Relaxed point defects in AgLiSiS3 (Cc)

Each is one defect in a periodic cell, named by the atoms that it adds and removes. Nearby atoms may have rearranged, and its site needn't be the most stable one. Unless it was free, the lattice is the bulk crystal's, which may come from another functional.

P in place of one S atom (Ag12Li12PS35Si12, charge -1), relaxed in r2SCAN:
72
Lattice="11.667 0 0.0405 5.8335 -10.2645 0.0203 0.022 0 -12.2759" pbc="T T T"
Li 9.798 -4.462 -12.182
Ag 13.549 -4.449 -12.217
Li 3.944 -1.034 -12.201
S 11.591 -7.787 -10.094
S 5.781 -4.345 -10.115
S 11.576 -0.937 -10.122
S 15.846 -8.074 -9.926
S 7.646 -8.301 -9.825
S 9.959 -4.701 -9.804
S 4.142 -1.266 -9.823
S 13.467 -4.845 -9.701
S 7.646 -1.402 -9.726
Si 11.657 -5.762 -9.257
Si 5.842 -2.324 -9.271
Si 5.82 -9.166 -9.227
Ag 13.705 -9.161 -9.164
Li 3.957 -5.836 -9.173
Ag 1.895 -2.346 -9.173
Li 9.74 -9.216 -9.104
Ag 7.772 -5.892 -9.137
Li 9.795 -2.381 -9.098
P 5.62 -9.267 -7.028
S 11.586 -5.934 -7.024
S 5.766 -2.488 -7.04
S 4.123 -5.558 -6.786
S 9.89 -8.964 -6.722
S 9.993 -2.247 -6.724
S 1.806 -2.013 -6.655
S 13.45 -8.84 -6.634
S 7.652 -5.425 -6.628
Ag 7.486 -7.972 -6.169
Si 11.621 -7.961 -6.196
Si 5.829 -4.52 -6.225
Ag 7.822 -1.056 -6.173
Si 11.645 -1.035 -6.238
Ag 13.554 -4.473 -6.095
Li 3.926 -1.031 -6.114
Li 15.565 -7.85 -5.973
Li 9.808 -4.501 -6.039
S 11.581 -7.789 -3.952
S 5.737 -4.351 -3.986
S 11.564 -0.935 -3.96
S 9.974 -4.699 -3.657
S 4.135 -1.264 -3.712
S 7.636 -8.278 -3.588
S 15.8 -8.09 -3.594
S 13.472 -4.871 -3.564
S 7.635 -1.445 -3.619
Si 5.825 -9.201 -3.139
Ag 7.749 -5.809 -3.07
Si 11.66 -5.775 -3.109
Ag 1.904 -2.371 -3.112
Si 5.821 -2.333 -3.147
Li 9.768 -9.233 -3.006
Ag 13.595 -9.249 -3.036
Li 3.954 -5.795 -2.994
Li 9.79 -2.382 -3.006
S 5.74 -9.362 -0.912
S 11.572 -5.929 -0.874
S 5.734 -2.476 -0.907
S 9.947 -9.001 -0.624
S 4.106 -5.537 -0.627
S 9.947 -2.174 -0.628
S 1.798 -1.997 -0.571
S 13.463 -8.838 -0.508
S 7.631 -5.385 -0.545
Si 5.814 -4.499 -0.069
Si 11.642 -7.954 -0.05
Ag 7.698 -7.867 -0.036
Li 15.633 -7.874 0.01
Ag 7.73 -1.051 0.02
Si 11.641 -1.112 -0.044

P in place of one S atom (Ag12Li12PS35Si12, charge +1), loosely relaxed in r2SCAN:
72
Lattice="11.667 0 0.0405 5.8335 -10.2645 0.0203 0.022 0 -12.2759" pbc="T T T"
Li 9.806 -4.485 -12.171
Ag 13.585 -4.432 -12.208
Li 3.931 -1.018 -12.169
Li 15.636 -7.905 -12.044
S 11.561 -0.973 -10.169
S 11.619 -7.765 -10.085
S 5.793 -4.345 -10.126
S 7.68 -8.314 -9.916
S 9.971 -4.689 -9.783
S 7.632 -1.431 -9.773
S 4.127 -1.249 -9.785
S 13.489 -4.836 -9.671
S 15.823 -8.158 -9.649
Si 5.898 -9.235 -9.36
Li 4.001 -5.803 -9.302
Si 11.667 -5.748 -9.251
Ag 1.926 -2.415 -9.265
Si 5.83 -2.332 -9.285
Ag 13.571 -9.271 -9.151
Ag 7.783 -5.904 -9.206
Li 9.759 -2.379 -9.156
Li 9.806 -9.181 -9.131
P 6.316 -9.497 -7.111
S 11.596 -5.889 -7.004
S 5.711 -2.477 -7.048
S 1.593 -1.128 -6.952
S 4.263 -5.607 -6.927
S 9.936 -8.909 -6.733
S 7.708 -5.315 -6.699
S 9.805 -2.183 -6.73
S 13.483 -8.797 -6.636
Si 11.656 -7.911 -6.167
Si 5.87 -4.486 -6.219
Ag 7.671 -7.734 -6.092
Ag 7.587 -0.983 -6.087
Li 4.032 -0.933 -6.109
Li 15.599 -7.795 -6.026
Li 9.826 -4.475 -6.006
Si 11.297 -0.992 -6.028
Ag 13.756 -5.127 -5.934
S 5.705 -4.382 -4.004
S 11.595 -7.786 -3.934
S 11.479 -0.997 -3.871
S 4.091 -1.288 -3.766
S 15.779 -8.131 -3.688
S 9.943 -4.732 -3.659
S 7.617 -8.343 -3.585
S 7.58 -1.441 -3.586
S 13.453 -4.834 -3.53
Si 5.769 -2.357 -3.152
Si 5.785 -9.19 -3.109
Ag 7.719 -5.856 -3.071
Si 11.635 -5.776 -3.08
Ag 1.914 -2.365 -3.098
Li 9.789 -9.264 -2.996
Ag 13.583 -9.233 -2.977
Li 9.655 -2.469 -2.951
Li 3.913 -5.85 -2.934
S 5.691 -9.362 -0.904
S 11.596 -5.92 -0.86
S 5.659 -2.504 -0.926
S 9.984 -9.007 -0.624
S 4.108 -5.616 -0.564
S 7.633 -5.37 -0.562
S 9.917 -2.2 -0.622
S 1.795 -1.99 -0.591
S 13.5 -8.84 -0.464
Ag 7.74 -7.856 -0.165
Si 5.803 -4.517 -0.077
Si 11.618 -1.142 -0.094
Si 11.671 -7.95 -0.044
Ag 7.669 -1.076 -0.042

P in place of one S atom (Ag12Li12PS35Si12, charge +3), loosely relaxed in r2SCAN:
72
Lattice="11.667 0 0.0405 5.8335 -10.2645 0.0203 0.022 0 -12.2759" pbc="T T T"
Li 4.016 -1.04 -12.255
Ag 7.677 -1.018 -12.227
Ag 7.461 -8.096 -12.077
Li 9.73 -4.57 -12.148
Li 15.273 -7.726 -12.014
S 11.475 -7.705 -10.173
S 5.808 -4.358 -10.146
S 11.739 -0.848 -10.112
Si 5.907 -9.014 -9.908
S 13.518 -4.902 -9.884
S 4.071 -1.346 -9.873
S 10.072 -4.491 -9.788
S 7.632 -1.392 -9.718
S 15.758 -8.108 -9.631
S 7.685 -8.107 -9.527
Si 11.687 -5.696 -9.301
Si 5.815 -2.311 -9.305
Li 9.853 -9.335 -9.208
Li 3.997 -5.629 -9.186
Ag 7.874 -5.527 -9.176
Ag 13.251 -9.232 -9.121
Li 9.845 -2.176 -9.07
Ag 2.092 -2.678 -8.89
Li 15.506 -7.824 -7.082
S 11.618 -5.831 -7.084
S 5.697 -2.434 -7.064
S 9.931 -8.952 -6.836
S 4.175 -5.522 -6.782
Ag 7.873 -7.561 -6.746
S 7.773 -5.119 -6.654
S 10.066 -1.556 -6.723
S 13.409 -8.82 -6.632
S 1.865 -1.718 -6.575
Si 11.61 -7.845 -6.258
Si 5.859 -4.431 -6.23
Ag 13.653 -4.229 -6.239
Li 9.945 -4.035 -6.228
Ag 7.614 -1.04 -6.072
Li 4.042 -0.944 -5.974
Si 11.776 -0.991 -5.702
P 6.211 -8.916 -5.495
S 16.12 -8.575 -4.163
S 11.371 -7.786 -4.042
S 5.77 -4.406 -3.991
S 10.074 -4.625 -3.869
S 7.505 -8.716 -3.784
S 13.548 -5.157 -3.795
S 7.637 -1.485 -3.592
S 11.637 -1.461 -3.555
S 4.1 -1.39 -3.627
Si 11.661 -5.791 -3.209
Li 4.029 -5.954 -3.138
Si 5.83 -2.408 -3.112
Li 9.841 -9.382 -2.986
Ag 12.987 -9.387 -3.008
Ag 7.916 -5.354 -2.955
Si 5.794 -9.69 -2.948
Ag 2.206 -2.922 -2.876
Li 9.611 -2.558 -2.789
S 11.519 -5.895 -0.989
S 5.798 -2.582 -0.898
S 5.52 -9.429 -0.849
S 4.113 -5.626 -0.731
S 9.788 -8.949 -0.639
S 13.335 -8.841 -0.597
S 7.598 -5.621 -0.509
S 9.866 -2.249 -0.456
S 1.808 -1.958 -0.547
Ag 13.552 -4.456 -0.168
Si 11.522 -7.899 -0.123
Si 5.811 -4.6 -0.094
Si 11.607 -1.245 -0.016

P in place of one S atom (Ag12Li12PS35Si12, atomic moments summing to 0.6 μB), loosely relaxed in r2SCAN:
72
Lattice="11.667 0 0.0405 5.8335 -10.2645 0.0203 0.022 0 -12.2759" pbc="T T T"
Li 9.806 -4.46 -12.191
Li 3.958 -1.051 -12.211
S 11.586 -7.788 -10.098
S 5.765 -4.36 -10.114
S 11.592 -0.961 -10.132
S 15.815 -8.119 -9.859
S 7.646 -8.297 -9.771
S 9.969 -4.7 -9.811
S 4.138 -1.28 -9.832
S 13.475 -4.863 -9.709
S 7.645 -1.432 -9.733
Si 5.821 -9.206 -9.285
Si 11.662 -5.766 -9.259
Si 5.834 -2.338 -9.274
Ag 13.634 -9.215 -9.182
Li 3.956 -5.837 -9.169
Ag 7.772 -5.849 -9.176
Ag 1.917 -2.384 -9.181
Li 9.781 -9.244 -9.128
Li 9.791 -2.393 -9.129
P 5.757 -9.275 -7.031
S 11.573 -5.925 -7.023
S 5.758 -2.476 -7.038
S 4.117 -5.53 -6.788
S 9.966 -2.162 -6.751
S 9.928 -8.984 -6.744
S 13.473 -8.821 -6.651
S 7.651 -5.38 -6.66
S 1.822 -1.984 -6.663
Ag 7.613 -7.885 -6.219
Si 11.643 -7.945 -6.191
Si 5.821 -4.497 -6.21
Si 11.656 -1.082 -6.18
Ag 13.536 -4.449 -6.099
Li 3.96 -1.031 -6.079
Ag 7.758 -1.031 -6.135
Li 15.576 -7.787 -5.969
Li 9.804 -4.452 -6.049
S 11.577 -7.798 -3.957
S 5.746 -4.366 -3.979
S 11.562 -0.969 -3.933
S 7.61 -8.306 -3.661
S 9.954 -4.721 -3.672
S 4.136 -1.276 -3.696
S 15.784 -8.119 -3.612
S 13.464 -4.88 -3.58
S 7.634 -1.453 -3.607
Si 5.805 -9.216 -3.14
Si 11.65 -5.779 -3.117
Ag 1.925 -2.399 -3.094
Si 5.822 -2.348 -3.136
Ag 13.579 -9.257 -3.023
Li 9.761 -9.241 -3.003
Ag 7.748 -5.862 -3.035
Li 3.946 -5.808 -2.994
Li 9.767 -2.417 -2.998
S 5.758 -9.36 -0.915
S 11.566 -5.933 -0.884
S 5.737 -2.499 -0.903
S 9.936 -9.009 -0.616
S 4.105 -5.57 -0.621
S 9.941 -2.168 -0.63
S 1.806 -2.009 -0.567
S 13.455 -8.846 -0.504
S 7.633 -5.406 -0.525
Si 11.635 -7.954 -0.052
Si 5.806 -4.52 -0.068
Si 11.647 -1.127 -0.068
Ag 7.726 -7.874 -0.016
Li 15.618 -7.895 0.041
Ag 13.53 -4.465 0.047
Ag 7.721 -1.054 0.02

P in place of one S atom (Ag12Li12PS35Si12, charge +2, atomic moments summing to 0.7 μB), loosely relaxed in r2SCAN:
72
Lattice="11.667 0 0.0405 5.8335 -10.2645 0.0203 0.022 0 -12.2759" pbc="T T T"
Li 9.811 -4.486 -12.151
Ag 13.584 -4.434 -12.189
Li 3.936 -1.036 -12.169
Li 15.632 -7.896 -12.031
S 11.589 -0.963 -10.156
S 11.624 -7.756 -10.088
S 5.794 -4.345 -10.121
S 7.699 -8.287 -9.997
S 9.96 -4.689 -9.765
S 7.639 -1.426 -9.789
S 4.144 -1.233 -9.785
S 13.484 -4.834 -9.664
S 15.829 -8.163 -9.63
Si 5.925 -9.206 -9.391
Li 3.996 -5.8 -9.305
Ag 1.962 -2.403 -9.337
Si 5.839 -2.33 -9.286
Ag 7.771 -5.927 -9.184
Si 11.663 -5.745 -9.239
Li 9.768 -2.369 -9.163
Ag 13.557 -9.273 -9.149
Li 9.825 -9.168 -9.14
P 6.389 -9.503 -7.117
S 5.732 -2.48 -7.051
S 11.603 -5.889 -6.997
S 1.606 -1.144 -6.968
S 4.283 -5.618 -6.93
S 9.925 -8.905 -6.734
S 7.725 -5.324 -6.708
S 9.811 -2.154 -6.734
S 13.476 -8.808 -6.643
Si 11.653 -7.912 -6.17
Si 5.879 -4.488 -6.222
Ag 7.587 -0.981 -6.064
Li 4.069 -0.93 -6.105
Li 15.58 -7.802 -6.036
Ag 7.679 -7.718 -6.046
Li 9.849 -4.455 -6.018
Si 11.318 -0.987 -6.031
Ag 13.774 -5.137 -5.934
S 5.726 -4.391 -4.007
S 11.599 -7.79 -3.939
S 11.504 -0.995 -3.877
S 4.093 -1.295 -3.756
S 15.756 -8.142 -3.697
S 9.942 -4.736 -3.667
S 7.6 -8.326 -3.561
S 7.584 -1.444 -3.572
S 13.452 -4.836 -3.532
Si 5.751 -9.196 -3.108
Si 11.635 -5.78 -3.083
Ag 1.927 -2.377 -3.087
Si 5.771 -2.368 -3.145
Li 9.804 -9.263 -3.005
Ag 13.565 -9.244 -2.951
Ag 7.735 -5.851 -3.031
Li 3.909 -5.853 -2.941
Li 9.668 -2.477 -2.949
S 5.668 -9.37 -0.91
S 11.591 -5.915 -0.86
S 5.658 -2.517 -0.923
S 10.007 -9.031 -0.63
S 4.107 -5.619 -0.565
S 9.913 -2.201 -0.613
S 1.788 -1.995 -0.59
S 7.638 -5.389 -0.532
S 13.501 -8.84 -0.45
Ag 7.763 -7.912 -0.29
Si 5.801 -4.528 -0.069
Ag 7.661 -1.082 -0.064
Si 11.613 -1.145 -0.083
Si 11.674 -7.936 -0.04
